Relaxed structures from a DFT study of SiN adsorbed on Si-terminated NbSi2(10-12)

They can include metastable forms and reference structures, such as a clean host or a free molecule. Learned potentials proposed many of the starting structures, and made any amorphous part.

A slab (NNb27Si61), relaxed in rev-vdW-DF2 with the first 45 atoms held:
89
Lattice="14.3393 0 0 -4.658 10.7008 0 0 0 22.5" pbc="T T F"
Si 10.837 1.617 6
Si 6.56 2.243 6.037
Si -0.275 5.184 6
Si 9.787 5.81 6.037
Si 2.952 8.751 6
Si -1.325 9.377 6.037
Si 13.782 0.504 6.487
Si 2.67 4.071 6.487
Si 5.897 7.638 6.487
Nb 8.364 0.541 6.881
Si 4.105 1.081 6.863
Nb 11.592 4.108 6.881
Si 7.332 4.648 6.863
Nb 0.479 7.674 6.881
Si 10.559 8.215 6.863
Nb 0.284 2.986 7.313
Nb 3.511 6.553 7.313
Nb 6.738 10.12 7.313
Nb 1.702 0.082 7.744
Nb 4.929 3.648 7.744
Nb 8.156 7.215 7.744
Si 9.119 3.031 7.763
Si -1.993 6.598 7.763
Si 1.234 10.165 7.763
Si 12.238 1.901 8.138
Si 1.126 5.468 8.138
Si 4.353 9.035 8.138
Si 6.803 2.023 8.588
Si 2.526 2.649 8.626
Si 10.03 5.59 8.588
Si 5.753 6.216 8.626
Si -1.082 9.157 8.588
Si 8.981 9.783 8.626
Si 9.748 0.911 9.076
Si -1.364 4.478 9.076
Si 1.863 8.045 9.076
Nb 4.331 0.947 9.47
Si 0.071 1.487 9.451
Nb 7.558 4.514 9.47
Si 3.298 5.054 9.451
Nb 10.785 8.081 9.47
Si 6.525 8.621 9.451
Nb 10.589 3.393 9.901
Nb -0.523 6.96 9.901
Nb 2.704 10.526 9.901
Nb 12.005 0.495 10.307
Si 5.097 3.417 10.326
Nb 0.896 4.062 10.342
Si 8.332 6.996 10.32
Nb 4.12 7.617 10.326
Si -2.805 10.557 10.329
Si 8.233 2.293 10.696
Si 11.446 5.874 10.719
Si 0.34 9.44 10.713
Si 2.772 2.424 11.163
Si 12.842 3.071 11.182
Si 6.008 6.016 11.168
Si 1.726 6.638 11.189
Si 4.941 10.198 11.187
Si 9.178 9.566 11.252
Si 5.702 1.312 11.692
Si 8.918 4.898 11.74
Si -2.183 8.46 11.711
Nb 0.299 1.377 12.046
Nb 3.578 4.936 12.046
Nb 6.758 8.522 12.037
Si 10.46 1.903 12.211
Si -0.664 5.484 12.192
Si 2.562 9.031 12.228
Nb 3.357 0.206 12.421
Nb 6.557 3.792 12.418
Nb 9.805 7.341 12.422
Si 12.259 0.246 12.939
Nb 7.958 0.903 12.868
Nb 11.186 4.458 12.876
Si 4.432 7.384 12.95
Nb 0.082 8.018 12.855
Si 1.291 3.713 13.019
Si 7.365 6.239 13.218
Si -3.707 9.758 13.217
Si 3.55 2.587 13.484
Si 12.843 2.634 13.574
Si 8.922 3.281 13.605
Si 1.598 6.097 13.584
Si -2.199 6.86 13.6
Si 4.961 9.781 13.596
Si 1.04 10.422 13.612
N 4.758 3.889 13.663
Si 5.24 5.404 14.478

A slab (NNb27Si61), relaxed in rev-vdW-DF2 with the first 45 atoms held:
89
Lattice="14.3393 0 0 -4.658 10.7008 0 0 0 22.5" pbc="T T F"
Si 10.837 1.617 6
Si 6.56 2.243 6.037
Si -0.275 5.184 6
Si 9.787 5.81 6.037
Si 2.952 8.751 6
Si -1.325 9.377 6.037
Si 13.782 0.504 6.487
Si 2.67 4.071 6.487
Si 5.897 7.638 6.487
Nb 8.364 0.541 6.881
Si 4.105 1.081 6.863
Nb 11.592 4.108 6.881
Si 7.332 4.648 6.863
Nb 0.479 7.674 6.881
Si 10.559 8.215 6.863
Nb 0.284 2.986 7.313
Nb 3.511 6.553 7.313
Nb 6.738 10.12 7.313
Nb 1.702 0.082 7.744
Nb 4.929 3.648 7.744
Nb 8.156 7.215 7.744
Si 9.119 3.031 7.763
Si -1.993 6.598 7.763
Si 1.234 10.165 7.763
Si 12.238 1.901 8.138
Si 1.126 5.468 8.138
Si 4.353 9.035 8.138
Si 6.803 2.023 8.588
Si 2.526 2.649 8.626
Si 10.03 5.59 8.588
Si 5.753 6.216 8.626
Si -1.082 9.157 8.588
Si 8.981 9.783 8.626
Si 9.748 0.911 9.076
Si -1.364 4.478 9.076
Si 1.863 8.045 9.076
Nb 4.331 0.947 9.47
Si 0.071 1.487 9.451
Nb 7.558 4.514 9.47
Si 3.298 5.054 9.451
Nb 10.785 8.081 9.47
Si 6.525 8.621 9.451
Nb 10.589 3.393 9.901
Nb -0.523 6.96 9.901
Nb 2.704 10.526 9.901
Nb 12.002 0.483 10.314
Si 5.09 3.421 10.326
Nb 0.897 4.065 10.312
Si 8.324 7.003 10.328
Nb 4.114 7.628 10.305
Si -2.793 10.559 10.326
Si 8.222 2.3 10.719
Si 11.458 5.848 10.706
Si 0.338 9.433 10.71
Si 2.731 2.431 11.25
Si 12.824 3.044 11.168
Si 5.944 6.005 11.242
Si 1.727 6.636 11.168
Si 9.211 9.567 11.184
Si 4.927 10.199 11.211
Si 5.725 1.324 11.715
Si -2.176 8.444 11.711
Si 8.901 4.93 11.762
Nb 6.744 8.516 11.959
Nb 0.307 1.383 12.053
Nb 3.531 4.956 12.052
Si 10.436 1.913 12.231
Si -0.64 5.484 12.216
Si 2.538 9.03 12.166
Nb 3.374 0.2 12.417
Nb 6.577 3.767 12.424
Nb 9.802 7.382 12.436
Nb 7.994 0.87 12.878
Si 1.172 3.864 12.937
Nb 11.183 4.473 12.872
Nb 0.066 8.026 12.867
Si 12.338 0.48 12.963
Si 4.347 7.485 12.957
Si 4.201 2.637 13.205
Si -3.665 9.821 13.173
Si 7.242 6.228 13.339
Si -1.215 2.975 13.595
Si 8.931 3.28 13.635
Si 1.783 6.283 13.582
Si -2.196 6.857 13.613
Si 1.058 10.421 13.616
Si 5.098 9.759 13.718
N 6.986 9.737 13.85
Si 8.116 8.319 14.267

A slab (NNb27Si61), relaxed in rev-vdW-DF2 with the first 45 atoms held:
89
Lattice="14.3393 0 0 -4.658 10.7008 0 0 0 22.5" pbc="T T F"
Si 10.837 1.617 6
Si 6.56 2.243 6.037
Si -0.275 5.184 6
Si 9.787 5.81 6.037
Si 2.952 8.751 6
Si -1.325 9.377 6.037
Si 13.782 0.504 6.487
Si 2.67 4.071 6.487
Si 5.897 7.638 6.487
Nb 8.364 0.541 6.881
Si 4.105 1.081 6.863
Nb 11.592 4.108 6.881
Si 7.332 4.648 6.863
Nb 0.479 7.674 6.881
Si 10.559 8.215 6.863
Nb 0.284 2.986 7.313
Nb 3.511 6.553 7.313
Nb 6.738 10.12 7.313
Nb 1.702 0.082 7.744
Nb 4.929 3.648 7.744
Nb 8.156 7.215 7.744
Si 9.119 3.031 7.763
Si -1.993 6.598 7.763
Si 1.234 10.165 7.763
Si 12.238 1.901 8.138
Si 1.126 5.468 8.138
Si 4.353 9.035 8.138
Si 6.803 2.023 8.588
Si 2.526 2.649 8.626
Si 10.03 5.59 8.588
Si 5.753 6.216 8.626
Si -1.082 9.157 8.588
Si 8.981 9.783 8.626
Si 9.748 0.911 9.076
Si -1.364 4.478 9.076
Si 1.863 8.045 9.076
Nb 4.331 0.947 9.47
Si 0.071 1.487 9.451
Nb 7.558 4.514 9.47
Si 3.298 5.054 9.451
Nb 10.785 8.081 9.47
Si 6.525 8.621 9.451
Nb 10.589 3.393 9.901
Nb -0.523 6.96 9.901
Nb 2.704 10.526 9.901
Nb 12.007 0.495 10.3
Si 5.107 3.418 10.334
Nb 0.883 4.059 10.316
Si 8.321 6.987 10.322
Nb 4.12 7.616 10.329
Si -2.795 10.554 10.334
Si 8.217 2.296 10.71
Si 11.445 5.871 10.715
Si 0.344 9.443 10.732
Si 2.752 2.42 11.155
Si 12.835 3.057 11.169
Si 6.017 6.019 11.196
Si 1.729 6.635 11.233
Si 9.192 9.566 11.236
Si 4.944 10.183 11.165
Si 5.679 1.339 11.731
Si 8.896 4.888 11.732
Si -2.16 8.459 11.718
Nb 3.53 4.927 11.969
Nb 6.792 8.537 12.031
Nb 0.298 1.376 12.051
Si 10.447 1.915 12.217
Si -0.693 5.46 12.159
Si 2.597 9.015 12.246
Nb 3.357 0.212 12.442
Nb 9.812 7.336 12.408
Nb 6.489 3.825 12.504
Si 12.251 0.28 12.925
Nb 7.957 0.91 12.868
Nb 11.175 4.455 12.865
Nb 0.106 7.995 12.873
Si 1.212 3.76 12.964
Si 4.546 7.431 12.977
Si -3.705 9.756 13.204
Si 7.428 6.247 13.251
Si 3.582 2.625 13.462
Si 12.86 2.671 13.57
Si 8.885 3.308 13.619
Si -2.18 6.85 13.609
Si 5.106 9.929 13.576
Si 1.066 10.384 13.615
N 4.625 4.071 13.717
Si 1.726 6.038 13.719
Si 4.083 5.611 14.568
